Relaxed surfaces of Ti2W2C3 (R-3m)

Miller indices refer to the conventional cell with roughly a = 3.0 Å, c = 29.1 Å. A slab's termination, or an adsorbate's site, needn't be the most stable one. Unless it was free, the lattice is the bulk crystal's, which may come from another functional.

A (01-18) slab (15 C, 10 Ti and 10 W atoms), relaxed in r2SCAN:
35
Lattice="3.0034 0 0 0 12.0864 0 0 0 23.3523" pbc="T T F"
C 0 0.234 7.347
C 0 5.897 7.26
C 0 9.132 7.29
Ti 1.502 7.623 7.413
Ti 1.502 10.671 7.43
W 1.502 1.631 7.62
W 1.502 4.547 7.552
C 1.502 7.622 9.468
Ti 0 9.169 9.513
C 1.502 10.719 9.505
W 0 0.133 9.558
W 0 2.982 9.636
C 1.502 4.53 9.555
Ti 0 6.104 9.588
C 0 9.215 11.632
W 1.502 10.716 11.628
W 1.502 1.515 11.724
C 0 3.017 11.721
Ti 1.502 4.562 11.696
C 0 6.116 11.676
Ti 1.502 7.669 11.656
W 0 9.25 13.717
W 0 0.013 13.794
C 1.502 1.513 13.847
Ti 0 3.062 13.839
Ti 0 6.128 13.765
C 1.502 7.702 13.798
C 1.502 4.609 13.884
W 1.502 10.6 15.732
W 1.502 7.685 15.8
Ti 1.502 1.56 15.922
Ti 1.502 4.609 15.94
C 0 11.998 16.006
C 0 3.099 16.062
C 0 6.335 16.092

A (01-15) slab (15 C, 10 Ti and 10 W atoms), relaxed in r2SCAN:
35
Lattice="3.0034 0 0 1.5017 10.8058 0 0 0 26.0232" pbc="T T F"
C 1.502 2.078 7.657
W 3.003 3.467 7.812
Ti 3.003 0.542 8.049
C 3.003 9.858 8.182
Ti 1.502 8.42 8.557
C 3.003 6.826 8.675
W 1.502 5.49 9.095
W 1.502 2.434 9.847
C 3.003 0.959 10.092
Ti 3.003 10.255 10.376
C 1.502 8.763 10.599
Ti 3.003 7.274 10.949
C 1.502 5.72 11.153
W 3.003 4.261 11.513
W 3.003 1.359 12.172
C 3.003 10.703 12.465
Ti 1.502 9.182 12.727
C 3.003 7.675 13.012
Ti 1.502 6.169 13.297
C 3.003 4.648 13.558
W 1.502 3.186 13.851
W 1.502 0.284 14.51
C 1.502 9.631 14.87
Ti 3.003 8.076 15.074
C 1.502 6.588 15.424
Ti 3.003 5.096 15.647
C 1.502 3.586 15.931
W 3.003 2.111 16.176
W 1.502 9.861 16.928
C 3.003 8.525 17.348
Ti 1.502 6.931 17.466
C 3.003 5.493 17.842
Ti 1.502 4.003 17.974
W 1.502 1.079 18.211
C 3.003 2.467 18.366

A (0 1 -1 11) slab (18 C, 12 Ti and 12 W atoms), relaxed in r2SCAN:
42
Lattice="3.0034 0 0 1.5017 13.7451 0 0 0 25.5684" pbc="T T F"
W 1.502 5.034 7.549
C 3.003 6.416 7.519
Ti 1.502 8.024 7.909
C 3.003 9.52 8.013
Ti 1.502 10.992 8.378
C 3.003 12.609 8.534
W 3.003 0.193 9.016
W 3.003 3.048 9.246
C 1.502 4.59 9.468
Ti 3.003 6.176 9.801
C 1.502 7.677 9.945
Ti 3.003 9.194 10.221
C 1.502 10.714 10.442
W 3.003 12.183 10.71
W 1.502 1.267 11.174
C 3.003 2.778 11.316
Ti 1.502 4.312 11.599
C 3.003 5.839 11.841
Ti 1.502 7.368 12.108
C 3.003 8.899 12.32
W 1.502 10.378 12.536
W 1.502 13.23 13.033
C 1.502 0.964 13.249
Ti 3.003 2.495 13.46
C 1.502 4.024 13.728
Ti 3.003 5.55 13.97
C 1.502 7.084 14.252
W 3.003 8.595 14.394
W 3.003 11.425 14.858
C 1.502 12.894 15.126
Ti 1.502 0.669 15.348
C 3.003 2.185 15.623
Ti 1.502 3.687 15.767
C 3.003 5.272 16.101
W 1.502 6.814 16.322
W 1.502 9.669 16.553
C 3.003 10.999 17.034
Ti 1.502 12.615 17.191
C 1.502 0.343 17.555
Ti 3.003 1.838 17.66
C 1.502 3.446 18.049
W 3.003 4.828 18.02
